Relaxed surfaces of ZnCN2 (I-42d)

Miller indices refer to the conventional cell with roughly a = 8.8 Å, c = 5.4 Å. A slab's termination, or an adsorbate's site, needn't be the most stable one. Unless it was free, the lattice is the bulk crystal's, which may come from another functional.

A (321) slab (20 C, 40 N and 20 Zn atoms), relaxed in r2SCAN+rVV10 with the first 30 atoms held:
80
Lattice="6.7103 0 0 1.1724 13.8828 0 0 0 24.6923" pbc="T T F"
N 2.206 6.047 10.578
N 4.478 11.093 10.596
C 4.323 12.294 10.764
N 7.572 13.557 10.857
N 4.217 13.491 10.99
Zn 1.412 0.699 11.121
N 4.446 2.369 11.397
N 1.542 9.256 11.371
Zn 4.767 0.443 11.642
N 6.005 6.332 11.67
C 5.253 7.296 11.721
Zn 2.529 7.596 11.747
N 4.453 8.216 11.811
C 7.501 9.884 12.103
C 4.291 3.235 12.247
Zn 4.777 10.088 12.325
N 1.091 1.68 12.797
N 6.701 10.517 12.778
C 0.936 2.881 12.965
N 4.184 4.144 13.058
N 0.829 4.078 13.191
Zn 5.907 5.169 13.321
N 2.231 6.839 13.598
N 6.037 13.726 13.571
Zn 2.552 4.913 13.843
N 3.789 10.802 13.87
C 3.038 11.766 13.921
Zn 7.024 12.066 13.947
N 2.238 12.686 14.011
C 4.113 0.471 14.304
N 6.086 0.501 6.957
N 3.406 7.334 7.048
N 3.427 13.291 7.259
N 5.24 11.644 7.443
C 4.354 12.44 7.358
Zn 1.559 12.899 7.523
C 5.279 1.12 7.584
C 3.256 8.313 7.746
Zn 4.553 6.136 7.935
Zn 2.657 1.036 8.179
N 4.411 1.792 8.187
N 3.141 9.338 8.442
N 6.321 6.661 8.528
C 6.41 7.888 8.65
N 6.505 9.089 8.797
Zn 4.877 10.27 8.798
N 3.829 4.826 9.214
N 1.225 11.831 9.162
Zn 1.551 9.876 9.408
N 1.542 1.892 9.498
C 0.786 2.852 9.532
Zn 4.774 3.12 9.546
N 6.694 3.765 9.62
C 3.025 5.428 9.917
C 7.714 12.667 10.03
Zn 7.001 5.646 10.114
Zn 1.401 0.643 14.526
C 2.113 7.704 14.457
N 3.3 1.12 14.949
N 5.562 6.062 15.048
C 5.468 7.281 15.183
N 5.383 8.484 15.317
N 2.029 8.61 15.277
Zn 7.06 9.501 15.619
Zn 3.781 9.708 15.63
N 6.644 11.326 15.742
Zn 3.692 2.754 15.827
N 2.76 4.399 15.779
N 0.507 1.329 16.153
C 6.378 2.189 16.261
N 5.519 3.071 16.387
Zn 6.104 4.903 16.498
C 1.897 4.84 16.566
C 6.778 12.118 16.703
N 1.066 5.315 17.299
N 3.757 10.615 17.262
C 3.684 11.826 17.376
N 3.661 13.054 17.53
Zn 1.918 13.634 17.49
N 6.878 12.927 17.584

A (312) slab (24 C, 48 N and 24 Zn atoms), relaxed in r2SCAN+rVV10 with the first 44 atoms held:
96
Lattice="6.7103 0 0 2.28 15.801 0 0 0 27.8198" pbc="T T F"
N 1.937 6.734 11.277
C 6.361 10.271 11.286
Zn 3.637 10.533 11.434
N 4.421 3.284 11.658
N 5.561 11.07 11.752
N 2.649 12.198 11.786
Zn 7.015 7.67 11.851
N 5.586 14.191 11.85
C 6.506 0.032 12
Zn 3.66 7.219 12.218
C 5.431 15.212 12.505
C 1.898 12.463 12.714
N 1.509 3.087 12.77
N 3.339 9.071 12.8
Zn 5.884 12.555 13.001
N 6.4 0.519 13.117
N 3.044 0.404 13.21
C 0.758 3.941 13.219
Zn 4.744 4.203 13.368
N 7.808 12.756 13.591
N 6.668 4.74 13.685
N 3.757 5.869 13.72
Zn 1.412 1.341 13.785
N 6.694 7.861 13.783
C 3.183 9.503 13.933
Zn 4.767 0.89 14.151
C 6.538 8.882 14.438
C 3.006 6.133 14.648
N 4.446 2.742 14.733
N 4.897 12.559 14.703
Zn 6.992 6.225 14.934
N 3.077 9.99 15.05
N 6.432 9.875 15.143
C 4.146 13.413 15.152
Zn 8.132 13.675 15.301
N 2.206 6.426 15.525
N 3.346 14.212 15.618
N 1.091 1.531 15.717
Zn 4.8 10.812 15.718
N 7.144 15.34 15.653
C 4.291 3.174 15.867
Zn 8.155 10.361 16.084
C 0.936 2.553 16.371
C 6.393 15.605 16.581
N 2.578 6.271 6.939
C 1.801 7.061 7.418
Zn 5.829 7.758 7.848
N 4.656 9.198 7.796
N 7.714 7.892 7.888
N 7.359 11.019 8.119
Zn 3.417 5.353 8.356
C 7.491 12.069 8.648
C 3.988 9.509 8.745
N 5.14 6.128 8.845
N 3.74 0.079 9.036
Zn 1.365 9.452 9.062
N 7.659 13.214 9.168
C 2.914 0.856 9.431
N 5.774 2.81 9.678
N 3.216 9.85 9.664
Zn 0.203 1.339 9.752
N 2.069 1.69 9.795
N 2.342 4.759 9.893
C 5.219 6.425 10.036
Zn 6.34 14.299 10.006
Zn 2.33 13.516 10.411
C 2.099 5.75 10.575
C 5.148 3.041 10.686
N 7.084 9.396 10.839
N 8.92 15.432 10.843
Zn 2.531 3.124 11.054
N 5.312 6.761 11.207
N 7.948 12.249 16.642
N 6.064 6.302 16.654
Zn 3.883 15.647 16.712
C 5.207 7.192 16.838
N 4.176 3.672 16.991
N 4.404 8.06 17.008
N 0.884 3.567 17.067
Zn 2.408 7.575 17.118
Zn 5.925 4.543 17.283
N 3.352 0.015 17.527
Zn 2.543 4.599 17.639
N 1.463 9.131 17.584
N 4.321 10.981 17.673
C 7.808 12.855 17.715
C 4.271 12.133 18.112
C 7.274 9.235 18.453
N 4.186 13.29 18.505
N 2.417 6.143 18.651
N 7.685 13.552 18.707
Zn 5.88 14.03 18.734
Zn 4.567 9.281 18.792
C 3.076 6.985 19.331
N 6.433 9.387 19.287
N 3.611 7.912 19.861

A (211) slab (16 C, 32 N and 16 Zn atoms), relaxed in r2SCAN+rVV10 with the first 22 atoms held:
64
Lattice="6.7103 0 0 -3.3228 9.6667 0 0 0 27.4339" pbc="T T F"
C 5.221 2.082 11.361
Zn 0.304 6.88 11.474
Zn 2.497 2.23 11.623
Zn 3.66 6.512 11.923
N 3.339 8.443 12.123
N 4.421 2.544 12.162
C 3.183 9.093 13.147
N 1.509 2.574 13.29
N -0.017 7.454 13.329
C 0.758 3.5 13.559
Zn 4.744 3.787 13.653
N 3.757 5.489 13.665
C -0.172 8.585 13.766
N -0.042 4.376 13.856
N 6.4 0.127 14.144
N 3.044 0.033 14.258
C 3.006 5.934 14.521
Zn 1.412 1.065 14.634
Zn 0.282 6.081 14.784
Zn 4.767 0.697 15.083
N 4.446 2.628 15.283
N 2.206 6.396 15.322
N 2.405 4.651 6.97
N -2.297 7.391 7.199
N 0.39 9.515 7.2
C 1.655 5.539 7.27
C 4.003 0.969 7.464
Zn -0.993 6.136 7.514
N 0.863 6.46 7.522
N 4.307 2.171 7.706
C 3.816 7.995 8.045
Zn 2.992 3.442 8.268
Zn 1.213 8.192 8.369
N 3.095 8.625 8.844
Zn 5.676 2.682 8.892
N -1.279 4.633 8.902
C -1.367 5.242 9.971
N 2.251 3.596 10.114
N 0.33 8.374 10.188
Zn -3.102 9.558 10.438
N 6.01 1.672 10.516
C -0.411 9.305 10.452
C 2.061 4.714 10.592
N 2.122 0.54 10.711
N -1.424 5.896 10.995
N 1.928 5.806 11.123
C 4.367 3.256 16.323
N -0.608 6.428 16.486
C -1.442 7.346 16.511
N -2.228 8.257 16.52
N 1.132 1.609 16.575
Zn 2.474 7.782 16.69
N 1.576 9.461 16.811
C 1.126 2.727 17.03
N 4.343 3.955 17.344
Zn -0.582 4.782 17.444
N 1.105 3.874 17.524
C 4.018 0.082 17.653
Zn 2.721 4.927 17.913
Zn -1.959 9.641 18.062
N 3.189 0.419 18.45
N 2.546 6.706 18.467
C 3.171 7.66 19.002
N 3.695 8.67 19.384

A (310) slab (16 C, 32 N and 16 Zn atoms), relaxed in r2SCAN+rVV10:
64
Lattice="5.4524 0 0 2.7262 13.7106 0 0 0 27.0593" pbc="T T F"
N 5.849 11.028 7.614
C 4.768 11.568 7.875
N 2.38 8.666 8.022
Zn 7.329 12.097 8.084
N 3.744 12.118 8.189
C 3.458 8.425 8.464
Zn 6.148 9.272 8.648
N 4.603 8.147 8.897
N 7.166 13.352 9.623
Zn 4.718 6.714 10.15
C 6.112 13.487 10.235
Zn 3.432 12.75 10.375
N 3.175 5.629 10.522
N 6.412 10.014 10.611
C 2.058 6.077 10.728
N 4.974 3.093 10.798
N 5.067 13.632 10.836
C 2.075 10.424 10.885
N 6.4 6.478 11.033
N 3.195 10.886 11.087
C 0.605 3.018 11.303
Zn 3.381 3.841 11.515
N 1.732 2.88 11.827
Zn 4.837 10.041 11.777
Zn 2.012 1.08 12.518
N 4.541 8.188 12.526
N 0.381 0.003 13.009
Zn 6.183 7.107 12.954
C 3.441 8.079 13.063
C 4.73 0.486 13.288
N 3.644 4.561 13.454
N 5.075 11.169 13.457
N 3.644 0.923 13.606
N 2.349 8.026 13.602
C 4.73 4.998 13.772
C 6.167 11.116 13.996
N 5.833 5.481 14.051
Zn 3.456 12.088 14.105
Zn 2.012 4.404 14.541
N 7.267 11.007 14.534
N 1.732 2.605 15.232
Zn 2.111 9.153 15.283
Zn 3.381 1.643 15.544
C 0.605 2.466 15.757
N 5.921 8.309 15.972
N 3.673 12.717 16.026
N 2.341 5.563 16.224
C 4.802 8.771 16.174
N 4.974 2.391 16.261
C 4.784 13.118 16.331
N 3.686 9.181 16.449
N 5.902 13.566 16.537
Zn 6.158 6.445 16.684
C 3.386 5.708 16.824
Zn 7.444 12.481 16.91
N 4.44 5.843 17.437
N 7.33 11.048 18.162
Zn 3.421 9.923 18.411
C 6.184 10.77 18.595
N 6.47 7.076 18.871
Zn 4.603 7.098 18.975
N 5.106 10.529 19.037
C 2.042 7.627 19.184
N 3.123 8.166 19.445

A (210) slab (24 C, 48 N and 24 Zn atoms), relaxed in r2SCAN+rVV10 with the first 48 atoms held:
96
Lattice="5.4524 0 0 0 19.3897 0 0 0 28.248" pbc="T T F"
N 5.018 2.592 11.469
N 3.16 5.101 11.532
Zn 2.045 15.328 11.583
C 2.045 5.564 11.722
C 0.682 2.402 11.932
N 0.929 5.993 11.979
Zn 3.408 12.236 12.001
N 1.797 13.366 12.009
N 1.797 2.145 12.361
Zn 3.408 3.276 12.369
N 0.929 9.519 12.391
C 0.682 13.109 12.438
C 2.045 9.948 12.648
Zn 2.045 0.184 12.787
N 3.16 10.411 12.838
N 5.018 12.92 12.901
N 2.292 16.164 13.408
Zn 4.771 9.511 13.522
N 0.434 18.673 13.471
C 4.771 19.137 13.661
N 3.655 0.176 13.918
Zn 0.682 6.419 13.94
N 4.523 7.55 13.948
C 3.408 15.975 13.871
N 3.655 3.702 14.33
N 4.523 15.718 14.3
Zn 0.682 16.849 14.308
C 3.408 7.292 14.377
C 4.771 4.131 14.587
Zn 4.771 13.757 14.726
N 0.434 4.594 14.777
N 2.292 7.103 14.84
N 5.018 10.347 15.347
N 3.16 12.856 15.41
Zn 2.045 3.694 15.461
C 2.045 13.32 15.6
C 0.682 10.158 15.81
Zn 3.408 0.602 15.879
N 1.797 1.733 15.887
N 0.929 13.749 15.857
N 1.797 9.901 16.239
Zn 3.408 11.032 16.247
C 0.682 1.476 16.316
N 0.929 17.274 16.269
C 2.045 17.704 16.526
Zn 2.045 7.94 16.665
N 3.16 18.167 16.716
N 5.018 1.286 16.779
N 3.017 16.699 7.43
N 5.044 14.437 7.606
C 1.945 17.227 7.726
C 0.67 14.07 7.945
Zn 4.509 17.706 7.977
N 0.926 17.768 8.083
N 1.819 13.672 8.259
Zn 3.34 14.853 8.336
Zn 1.939 12.021 9.193
N 2.362 8.605 9.56
N 0.411 10.932 9.577
N 4.358 18.75 9.678
C 4.749 11.397 9.767
C 3.446 8.271 9.923
N 3.644 11.828 10.046
Zn 0.654 18.051 10.248
N 4.594 7.894 10.266
N 3.589 15.369 10.348
C 3.325 18.732 10.336
Zn 0.696 9.048 10.373
C 4.721 15.727 10.645
N 0.396 16.149 10.87
N 2.294 18.708 10.98
Zn 4.678 6.197 11.133
Zn 4.678 17.071 17.115
N 2.294 4.56 17.268
N 0.396 7.118 17.378
C 4.721 7.541 17.603
C 3.325 4.535 17.912
N 3.589 7.899 17.9
Zn 0.696 14.219 17.875
Zn 0.654 5.217 18
N 4.594 15.374 17.982
N 3.644 11.44 18.202
C 3.446 14.997 18.325
C 4.749 11.871 18.481
N 4.358 4.517 18.57
N 0.411 12.336 18.671
N 2.362 14.662 18.688
Zn 1.939 11.247 19.055
Zn 3.34 8.415 19.912
N 1.819 9.596 19.989
N 0.926 5.499 20.165
Zn 4.509 5.561 20.271
C 0.67 9.198 20.303
C 1.945 6.04 20.522
N 5.044 8.83 20.642
N 3.017 6.569 20.818
